Relaxed surfaces of AsB3O6 (P212121)

Miller indices refer to the conventional cell with roughly a = 4.9 Å, b = 8.9 Å, c = 12.2 Å. A slab's termination, or an adsorbate's site, needn't be the most stable one. Unless it was free, the lattice is the bulk crystal's, which may come from another functional.

A (012) slab (12 As, 36 B and 72 O atoms), relaxed in r2SCAN with the first 42 atoms held:
120
Lattice="4.8644 0 0 0 21.5192 0 0 0 29.4989" pbc="T T F"
O 3.93 7.367 11.963
B 4.506 6.185 12.362
O 2.365 20.973 12.409
O 1.498 11.295 12.512
O 1.692 13.669 12.694
B 2.791 17.448 12.708
O 0.934 1.265 13.014
O 1.857 16.523 13.034
O 0.576 6.212 13.342
B 4.138 19.334 13.278
B 1.901 0.346 13.358
B 0.531 11.303 13.493
O 3.172 18.416 13.614
B 0.727 13.684 13.671
O 0.043 10.114 13.922
As 1.37 4.761 14.046
O 0.068 12.508 13.986
O 4.586 20.302 14.125
O 0.279 14.822 14.271
O 2.389 0.371 14.621
As 1.062 16.385 14.64
O 4.822 4.077 14.878
As 3.494 9.582 14.859
O 2.711 11.146 15.228
O 2.154 5.666 15.374
O 2.5 13.459 15.513
As 3.802 21.206 15.453
O 2.475 15.853 15.577
B 3.159 12.283 15.828
O 0.74 7.551 15.885
B 2.964 14.665 16.006
B 4.333 4.102 16.141
B 1.706 6.633 16.221
O 3.008 19.755 16.156
O 3.367 3.184 16.485
O 4.289 9.445 16.465
B 0.358 8.519 16.791
O 4.125 12.298 16.805
O 3.93 14.672 16.987
O 4.797 4.994 17.09
B 2.074 19.783 17.137
O 1.498 18.601 17.536
O 2.296 12.014 7.293
O 1.872 14.332 7.542
O 2.33 6.962 7.835
B 2.663 13.306 7.834
O 0.702 19.273 7.947
B 2.09 10.947 7.96
O 4.63 0.096 8.124
O 1.299 16.605 8.053
B 0.248 20.486 8.085
O 0.505 5.425 8.352
B 1.221 6.753 8.369
B 1.757 15.441 8.427
O 1.881 9.892 8.578
B 0.39 4.235 8.67
O 3.741 13.304 8.659
O 0.188 3.01 8.951
O 0.339 7.617 9.116
As 1.742 18.276 9.106
As 3.554 2.242 9.818
O 2.131 15.134 9.765
As 0.78 9 10
O 2.777 3.861 10.129
O 0.348 17.826 10.124
As 3.458 14.112 10.269
O 2.16 19.913 10.284
O 2.314 6.094 10.742
O 0.823 0.309 10.829
O 2.593 12.57 10.819
B 3.096 4.958 10.871
O 2.237 8.505 10.853
B 1.771 20.827 11.136
B 2.809 7.31 11.159
B 4.528 18.143 11.228
O 4.299 2.133 11.41
O 3.447 17.32 11.521
O 4.165 5 11.732
B 0.402 1.203 11.75
B 1.944 12.504 12.01
O 4.854 19.155 12.112
O 2.422 6.812 17.387
B 4.376 13.464 17.489
B 2.834 3.245 17.749
O 1.732 20.967 17.767
O 1.015 8.648 17.977
O 1.867 2.315 18.089
B 2.096 7.824 18.271
B 0.376 18.657 18.34
B 4.203 5.141 18.363
O 4.669 17.463 18.646
B 0.664 21.009 18.628
O 3.256 4.139 18.67
O 0.161 13.397 18.679
O 4.747 19.874 18.757
O 4.592 6.054 19.215
As 1.026 11.855 19.23
O 0.344 0.587 19.37
O 2.78 8.142 19.375
As 3.212 16.967 19.498
As 1.122 2.206 19.681
O 4.563 10.833 19.734
As 4.174 7.691 20.393
O 2.771 18.35 20.383
O 2.62 1.439 20.548
B 2.823 0.214 20.829
O 1.309 12.664 20.84
O 4.314 16.075 20.921
B 4.189 10.527 21.072
B 3.653 19.214 21.13
O 2.937 20.542 21.147
O 2.198 4.353 21.374
B 2.68 5.482 21.414
O 3.731 9.362 21.446
B 4.522 15.02 21.539
O 3.134 6.695 21.552
B 0.231 12.661 21.665
O 4.762 19.006 21.664
O 4.304 11.636 21.957
O 4.728 13.953 22.206

A (101) slab (12 As, 36 B and 72 O atoms), relaxed in r2SCAN:
120
Lattice="8.866 0 0 0 13.1269 0 0 0 28.1121" pbc="T T F"
O 2.464 5.745 6.924
B 3.597 5.606 7.346
O 7.054 10.27 7.67
O 4.835 5.507 7.764
As 8.442 6.031 7.8
O 6.832 6.785 7.878
B 8.077 10.817 8.049
O 3.267 2.493 8.222
B 5.596 6.549 8.341
O 1.142 3.479 8.414
O 0.276 11.412 8.526
As 4.77 1.701 8.732
B 1.979 2.418 8.666
O 7.898 4.548 8.685
B 8.71 3.475 8.861
O 4.016 0.128 9.146
O 1.448 1.279 9.245
O 0.318 6.885 9.199
O 5.014 7.362 9.263
O 8.183 2.346 9.461
B 0.147 1.277 9.674
B 4.595 12.153 9.664
O 3.8 11.058 9.914
O 5.943 12.112 9.979
O 8.505 0.189 10.327
B 8.59 7.293 10.345
As 0.421 11.72 10.338
O 4.921 2.324 10.399
B 4.339 9.927 10.47
B 6.488 10.963 10.495
O 7.315 6.889 10.69
As 4.011 7.172 10.726
O 3.524 8.866 10.713
O 5.683 9.89 10.792
O 7.817 10.831 10.804
O 2.783 3.288 10.897
B 4.089 2.994 11.231
O 0.405 8.132 11.198
O 0.641 4.059 11.444
B 1.941 3.887 11.817
B 6.658 7.465 11.75
O 5.329 7.255 11.956
O 4.6 3.448 12.428
As 7.994 4.201 12.388
B 8.678 8.587 12.351
O 3.426 0.738 12.702
O 7.384 8.203 12.666
O 1.29 1.665 12.937
O 2.467 4.368 12.991
As 4.973 0 13.218
B 2.153 0.61 13.171
O 0.517 9.425 13.154
O 8.032 2.698 13.346
B 3.781 4.11 13.313
O 4.302 11.466 13.297
B 0.009 1.645 13.457
O 8.736 5.284 13.61
O 1.67 12.584 13.746
B 4.808 10.359 13.892
O 3.986 9.268 14.03
O 8.419 0.508 14.082
B 0.375 12.544 14.22
O 6.103 10.319 14.366
O 4.303 4.492 14.502
B 4.442 8.131 14.655
B 8.214 5.665 14.799
O 3.599 7.078 14.766
O 8.735 11.437 14.816
B 6.586 9.166 14.941
As 0.54 9.776 14.894
O 4.95 0.351 14.959
O 6.9 5.408 15.121
O 5.723 8.111 15.176
O 2.951 1.573 15.446
O 7.859 9.038 15.41
As 3.561 5.575 15.724
O 0.167 6.328 15.684
B 4.245 1.189 15.761
O 0.896 2.521 16.156
B 6.374 5.889 16.296
B 2.225 2.311 16.362
O 5.074 5.717 16.669
O 4.838 1.644 16.914
B 8.522 6.782 16.881
O 7.216 6.488 17.215
O 3.384 12.071 17.309
O 1.25 13.013 17.32
O 7.957 0.91 17.399
As 8.444 2.604 17.386
O 2.882 2.887 17.422
B 2.055 11.94 17.617
B 8.772 12.976 17.642
O 0.488 7.452 17.713
B 4.157 2.483 17.767
O 4.072 9.587 17.785
As 4.853 11.183 17.774
O 1.51 10.791 18.133
O 8.233 11.845 18.198
B 4.58 8.499 18.438
B 0.162 10.75 18.448
O 3.751 7.43 18.651
O 0.581 2.414 18.849
O 4.751 2.89 18.913
O 5.881 8.497 18.867
O 8.449 9.648 18.966
B 4.277 6.301 19.251
O 3.465 5.228 19.427
B 6.412 7.358 19.446
As 0.337 8.075 19.38
O 4.709 11.491 19.586
O 5.575 6.297 19.698
B 1.163 3.227 19.771
O 7.699 7.283 19.89
B 3.644 12.086 20.064
O 2.399 2.991 20.234
As 4.009 3.745 20.312
O 0.402 4.269 20.348
O 2.621 12.633 20.442
B 8.03 4.17 20.766
O 6.897 4.031 21.188
